Relaxed point defects in Mg5ZnN4 (Pmmn)

Each is one defect in a periodic cell, named by the atoms that it adds and removes. Nearby atoms may have rearranged, and its site needn't be the most stable one. Unless it was free, the lattice is the bulk crystal's, which may come from another functional.

One interstitial Br atom (BrMg40N32Zn8, charge -1), loosely relaxed in r2SCAN:
81
Lattice="0 0 10.2688 -6.7042 -7.0534 5.1344 6.7042 -7.0534 5.1344" pbc="T T T"
Mg 0.046 -0.288 1.386
N 0.04 -1.81 2.772
Zn 1.869 -2.065 3.566
Mg 3.625 -4.016 3.72
Mg -3.394 -3.955 3.791
Mg -1.709 -1.816 3.845
Mg 0.07 -3.799 3.988
N -1.725 -3.524 4.87
N 1.554 -6.982 5.145
N 1.879 -3.5 5.134
N 4.978 -7.074 5.171
N -4.992 -7.038 5.205
Zn -1.589 -5.088 6.076
Zn 5.059 -5.376 6.338
Mg -4.814 -5.252 6.332
Mg 1.531 -5.203 6.295
Mg -3.244 -7.678 6.433
Mg -0.099 -7.396 6.431
Mg 3.262 -7.38 6.4
Mg 1.333 -2.067 6.612
N -3.094 -4.673 7.291
N 3.283 -5.35 7.411
N -0.141 -5.518 7.563
N -3.117 -9.306 7.732
N 3.326 -8.858 7.819
N -0.004 -8.814 7.957
N -0.047 -1.762 8.158
Br -4.156 -6.738 8.622
Mg 0.018 -3.778 8.734
Mg -1.964 -5.517 8.781
Mg 3.194 -3.914 8.862
Mg 0.027 -10.833 8.979
Mg 0.212 -6.909 8.978
Mg 3.302 -6.739 8.962
Zn 1.745 -8.908 9.063
Mg -1.741 -8.755 9.1
Zn 1.606 -1.759 9.379
N -1.807 -3.706 10.127
N 1.7 -10.597 10.231
N 4.863 -7.154 10.226
N 1.569 -3.642 10.207
N -1.556 -10.581 10.26
N 1.68 -7.126 10.295
N -1.532 -7.025 10.259
N -5.497 -7.311 10.95
Mg -3.422 -7.289 11.306
Zn 4.949 -5.339 11.316
Mg 3.54 -10.029 11.441
Mg 1.534 -5.361 11.379
Mg 3.27 -3.465 11.418
Mg -3.106 -10.353 11.478
Mg -0.017 -7.545 11.545
Mg -0.13 -3.251 11.527
Mg 0.065 -10.348 11.563
Mg 3.226 -7.343 11.582
Zn -1.691 -5.35 11.58
Mg 6.121 -7.534 11.777
N 3.253 -5.421 12.5
N -3.468 -5.344 12.531
N 0.047 -12.395 12.589
N -0.026 -5.223 12.649
N -3.516 -8.924 12.962
N -0.085 -8.908 13.053
N 3.262 -8.678 13.146
Mg 2.984 -10.683 13.971
Mg -0.1 -11.03 14.113
Mg -3.452 -6.76 14.061
Mg 3.224 -6.747 14.098
Mg -0.118 -6.631 14.121
Mg -1.778 -8.887 14.164
Zn 1.466 -8.735 14.327
Mg 0.082 -13.969 14.356
Mg 4.944 -8.847 14.363
N -1.807 -10.674 15.255
N -1.744 -7.142 15.338
N 1.484 -10.617 15.438
Mg 3.228 -10.36 16.62
Mg 1.403 -12.456 16.701
Mg -0.251 -10.23 16.708
N -0.259 -12.233 17.829
Mg -0.026 -13.701 19.329

One interstitial Br atom (BrMg40N32Zn8, charge +1), loosely relaxed in r2SCAN:
81
Lattice="0 0 10.2688 -6.7042 -7.0534 5.1344 6.7042 -7.0534 5.1344" pbc="T T T"
Mg 0.084 -0.297 1.281
N 0.051 -1.775 2.772
Mg 0.146 -3.847 3.748
Mg 3.324 -3.824 3.784
Mg -3.459 -3.854 3.935
Mg -1.622 -1.764 3.906
N -1.551 -3.7 4.923
N -4.964 -7.015 5.126
N 1.702 -3.58 5.128
N 5.074 -7.057 5.155
N 1.687 -7.027 5.195
Zn -1.712 -5.353 6.321
Zn 4.984 -5.385 6.318
Mg 1.697 -5.322 6.315
Mg -4.931 -5.191 6.287
Mg -0.043 -7.383 6.443
Mg 0.123 -3.214 6.419
Mg 0.042 -0.337 6.418
Mg -3.341 -7.428 6.452
Mg 3.394 -7.44 6.456
Br -2.434 -2.659 6.472
N -3.337 -5.545 7.488
N 3.344 -5.357 7.491
N 0.011 -5.282 7.461
N -0.046 -8.795 7.918
N -3.336 -8.884 7.955
N 3.359 -8.851 7.966
N 0.063 -1.741 7.971
Mg -3.298 -3.985 8.845
Mg 3.406 -3.889 8.95
Mg -0.077 -10.978 8.963
Zn 1.62 -8.848 8.977
Mg -3.354 -6.8 9.014
Mg 3.336 -6.763 9.018
Mg 0 -6.702 9.01
Mg 0.052 -3.847 8.952
Zn -5.006 -8.807 9.112
Mg -1.672 -8.839 9.139
N -1.768 -10.631 10.211
N 5.118 -7.015 10.198
N 1.724 -3.573 10.248
N -1.653 -3.515 10.205
N 1.475 -10.52 10.282
N -4.999 -7.069 10.296
N -1.68 -7.085 10.277
N 1.723 -7.2 10.432
Mg -4.989 -5.296 11.401
Zn -1.684 -5.253 11.405
Mg 1.707 -5.316 11.409
Mg -0.277 -10.405 11.543
Mg -3.35 -10.249 11.514
Mg 0.032 -3.145 11.487
Mg -3.332 -7.418 11.584
Mg -0.157 -7.325 11.62
Mg 3.644 -7.15 11.632
Mg 1.859 -9.013 11.711
N 3.423 -5.237 12.544
N 0.025 -12.346 12.559
N -3.336 -5.266 12.6
N 0.025 -5.313 12.561
N 0.142 -8.912 12.975
N -3.267 -8.868 13.054
N 3.273 -8.482 13.228
Mg 0.068 -13.738 14.1
Mg 0.105 -10.949 14.087
Mg -3.292 -6.668 14.14
Zn -4.942 -8.806 14.242
Mg -1.58 -8.821 14.213
Mg 0.063 -6.592 14.184
Mg 3.375 -6.583 14.179
Mg 5.05 -8.769 14.314
Zn 1.701 -8.793 14.5
N -1.592 -10.543 15.347
N 1.744 -10.612 15.386
N -1.621 -7.097 15.36
Zn -1.546 -12.246 16.477
Mg 3.421 -10.275 16.695
Mg -3.282 -10.241 16.654
Mg 0.051 -10.193 16.672
N 0.049 -12.351 17.704
Mg 0.099 -13.766 19.24

One interstitial Br atom (BrMg40N32Zn8, charge +3), loosely relaxed in r2SCAN:
81
Lattice="0 0 10.2688 -6.7042 -7.0534 5.1344 6.7042 -7.0534 5.1344" pbc="T T T"
Mg -0.055 -0.599 0.972
N -0.353 -1.979 2.517
Mg -3.337 -3.874 3.821
Mg -0.006 -3.892 3.817
Mg 3.291 -3.754 3.802
N -1.667 -3.503 5.097
N 1.737 -6.995 5.162
N 1.683 -3.622 5.187
Mg -0.069 -0.209 6.23
Zn -1.667 -5.347 6.292
Mg -3.34 -7.395 6.448
Mg 0.034 -7.431 6.409
Mg 3.453 -7.38 6.38
Mg 1.74 -5.304 6.352
Mg -0.102 -3.221 6.44
N -3.374 -5.338 7.436
N 0.03 -5.297 7.45
N 3.516 -5.347 7.517
N 0.015 -1.686 7.822
N 0.016 -8.876 7.901
N -3.242 -8.84 7.919
N 3.302 -8.787 7.935
Br -5.947 -7.703 8.467
Mg 0.033 -10.981 8.929
Mg 3.061 -6.809 8.945
Mg 0.044 -3.883 8.939
Mg -3.285 -6.731 9.026
Mg -0.004 -6.682 8.99
Mg -3.325 -3.889 8.953
Mg 3.237 -3.825 8.97
Mg -1.666 -1.759 8.995
Zn 1.62 -8.896 9.159
Mg -1.614 -8.826 9.162
Mg 4.966 -8.747 9.181
N -1.625 -10.582 10.194
N 1.702 -10.621 10.231
N 4.835 -6.979 10.214
N -1.628 -3.517 10.188
N 1.685 -3.547 10.249
N -1.595 -7.077 10.267
N 1.607 -7.097 10.295
Zn -4.767 -8.859 10.378
N -4.734 -7.019 10.543
Zn -1.495 -12.379 11.131
Mg 1.619 -12.373 11.394
Zn -1.645 -5.281 11.372
Mg 1.732 -5.321 11.378
Mg 3.365 -10.31 11.542
Mg 0.052 -10.134 11.508
Mg 3.306 -7.492 11.534
Mg -4.906 -5.256 11.485
Zn 4.973 -5.296 11.532
Mg 0.025 -3.398 11.454
Mg -3.043 -10.368 11.647
Mg 0.02 -7.354 11.594
Mg -3.055 -7.368 11.722
N -0.059 -12.024 12.506
N -3.229 -5.315 12.637
N 0.049 -5.292 12.555
N 3.327 -5.195 12.606
N 3.36 -8.883 13.032
N -3.286 -8.914 13.084
N 0.076 -8.753 13.112
Mg -1.394 -12.606 13.913
Mg 0.339 -10.733 14.027
Zn -5.016 -8.789 14.125
Mg 0.043 -6.706 14.117
Mg 3.349 -6.593 14.09
Mg -3.324 -6.672 14.199
Mg -1.619 -8.866 14.266
Zn 1.803 -8.717 14.298
N -1.604 -10.748 15.225
N 5.048 -7.056 15.262
N 1.79 -10.565 15.447
N -5.033 -7.071 15.37
N -1.647 -7.106 15.412
Mg 0.009 -10.321 16.628
Mg -3.29 -10.246 16.641
Mg 3.46 -10.175 16.652
N 0.029 -12.326 17.637
Mg 0.079 -13.778 19.079

One interstitial Br atom (BrMg40N32Zn8, atomic moments summing to 0.8 μB), loosely relaxed in r2SCAN:
81
Lattice="0 0 10.2688 -6.7042 -7.0534 5.1344 6.7042 -7.0534 5.1344" pbc="T T T"
Mg 0.016 -0.326 1.35
N 0.015 -1.763 2.809
Mg -3.402 -3.972 3.747
Mg 3.412 -3.93 3.778
Mg -1.73 -1.829 3.875
Mg 0.084 -3.773 3.997
N -1.753 -3.551 4.896
N 1.569 -7.01 5.143
N -5 -7.038 5.217
N 1.836 -3.537 5.196
Zn -1.526 -5.137 6.029
Mg -4.931 -5.248 6.245
Zn 5.03 -5.405 6.275
Mg 1.537 -5.247 6.32
Mg -0.1 -7.437 6.422
Mg 3.267 -7.426 6.403
Mg -3.285 -7.516 6.526
Mg 1.358 -2.124 6.654
N -3.121 -4.827 7.203
N 3.292 -5.359 7.436
N -0.139 -5.53 7.576
N 3.321 -8.909 7.822
N -3.298 -9.118 7.853
N -0.015 -8.864 7.936
N -0.011 -1.738 8.134
Br -4.225 -6.316 8.809
Mg -1.889 -5.515 8.806
Mg 0.057 -3.783 8.767
Mg -0.027 -10.91 8.935
Mg 3.237 -3.94 8.929
Zn 1.725 -8.95 9.042
Zn -4.923 -8.868 8.989
Mg 0.229 -6.943 8.98
Mg 3.293 -6.751 8.975
Mg -1.741 -8.78 9.09
Zn 1.64 -1.761 9.4
N -1.79 -3.718 10.093
N -1.616 -10.621 10.215
N 1.665 -10.619 10.202
N -1.51 -7.054 10.248
N 4.873 -7.129 10.225
N 1.598 -3.612 10.234
N 1.699 -7.126 10.304
N -5.42 -7.458 10.751
Mg 3.464 -10.069 11.402
Mg -3.317 -7.372 11.357
Mg 1.577 -5.332 11.388
Zn 4.934 -5.294 11.361
Mg -3.11 -10.406 11.522
Mg -0.001 -10.329 11.509
Mg 0.021 -7.543 11.54
Mg 3.258 -7.343 11.583
Zn -1.661 -5.365 11.569
Mg -0.099 -3.24 11.565
Mg 6.193 -7.504 11.716
N -3.45 -5.4 12.499
N 3.271 -5.378 12.541
N -0.012 -12.381 12.555
N -0.008 -5.2 12.649
N -3.499 -8.931 12.98
N -0.093 -8.919 13.04
N 3.273 -8.737 13.107
Mg 3.009 -10.715 13.949
Mg -0.107 -10.975 14.074
Mg -3.445 -6.762 14.079
Mg 3.261 -6.73 14.117
Mg -0.098 -6.607 14.127
Mg -0.064 -13.896 14.228
Mg -1.768 -8.864 14.198
Mg 4.959 -8.869 14.32
Zn 1.483 -8.735 14.294
N -1.782 -10.626 15.316
N 1.509 -10.614 15.402
N -1.742 -7.116 15.354
N 4.98 -7.121 15.424
Mg 1.479 -12.513 16.589
Mg -3.419 -10.373 16.622
Mg 3.247 -10.376 16.591
Mg -0.136 -10.257 16.665
N -0.164 -12.359 17.756
Mg -0.015 -13.766 19.303

One interstitial Br atom (BrMg40N32Zn8, charge +2, atomic moments summing to 0.8 μB), loosely relaxed in r2SCAN:
81
Lattice="0 0 10.2688 -6.7042 -7.0534 5.1344 6.7042 -7.0534 5.1344" pbc="T T T"
Mg 0.08 -0.298 1.294
N 0.059 -1.775 2.775
Mg 0.154 -3.847 3.741
Mg 3.331 -3.829 3.783
Mg -3.441 -3.836 3.929
Mg -1.615 -1.759 3.907
N -1.531 -3.69 4.945
N -4.966 -7.025 5.126
N 1.71 -3.579 5.126
N 5.076 -7.056 5.159
N 1.682 -7.033 5.191
Zn -1.7 -5.356 6.273
Zn 4.986 -5.381 6.315
Mg 1.7 -5.328 6.299
Mg -3.316 -7.452 6.444
Mg -0.041 -7.396 6.436
Mg 0.142 -3.215 6.409
Mg 0.043 -0.322 6.41
Mg 3.391 -7.443 6.453
Br -2.415 -2.65 6.5
N -3.305 -5.553 7.467
N 3.341 -5.352 7.489
N -0.002 -5.286 7.451
N -0.044 -8.8 7.921
N -3.332 -8.883 7.959
N 3.365 -8.851 7.966
N 0.064 -1.748 7.972
Mg -3.31 -3.982 8.855
Mg -0.068 -10.964 8.958
Zn 1.628 -8.844 8.977
Mg -3.354 -6.813 9.011
Mg 3.338 -6.769 9.013
Mg 0.003 -6.718 9.007
Mg 0.04 -3.867 8.964
Mg 3.401 -3.904 8.96
Zn -5.005 -8.808 9.121
Mg -1.668 -8.84 9.15
N -1.761 -10.634 10.215
N 5.117 -7.015 10.2
N 1.714 -3.567 10.248
N -1.658 -3.519 10.202
N 1.494 -10.512 10.288
N -4.998 -7.066 10.294
N -1.683 -7.08 10.271
N 1.719 -7.196 10.427
Mg 1.773 -12.238 11.412
Mg -4.99 -5.292 11.398
Zn -1.688 -5.253 11.404
Mg 1.698 -5.316 11.41
Mg -0.27 -10.402 11.544
Mg -3.346 -10.256 11.519
Mg 0.022 -3.153 11.497
Mg -3.334 -7.413 11.576
Mg -0.164 -7.321 11.615
Mg 3.634 -7.141 11.624
Mg 1.855 -8.993 11.71
N 3.419 -5.237 12.541
N 0.034 -12.343 12.559
N -3.338 -5.26 12.601
N 0.016 -5.313 12.56
N 0.134 -8.906 12.973
N -3.304 -8.863 13.063
N 3.275 -8.481 13.224
Mg 0.07 -13.736 14.103
Mg 0.094 -10.948 14.093
Mg -3.296 -6.659 14.129
Mg -1.586 -8.826 14.212
Mg 0.063 -6.603 14.171
Mg 3.369 -6.582 14.18
Zn -4.936 -8.815 14.289
Mg 5.036 -8.768 14.34
Zn 1.696 -8.795 14.499
N -1.602 -10.541 15.349
N 1.74 -10.612 15.38
N -1.625 -7.097 15.352
Zn -1.547 -12.247 16.473
Mg -3.285 -10.258 16.668
Mg 3.414 -10.275 16.694
Mg 0.048 -10.195 16.668
N 0.048 -12.353 17.706
Mg 0.078 -13.738 19.254
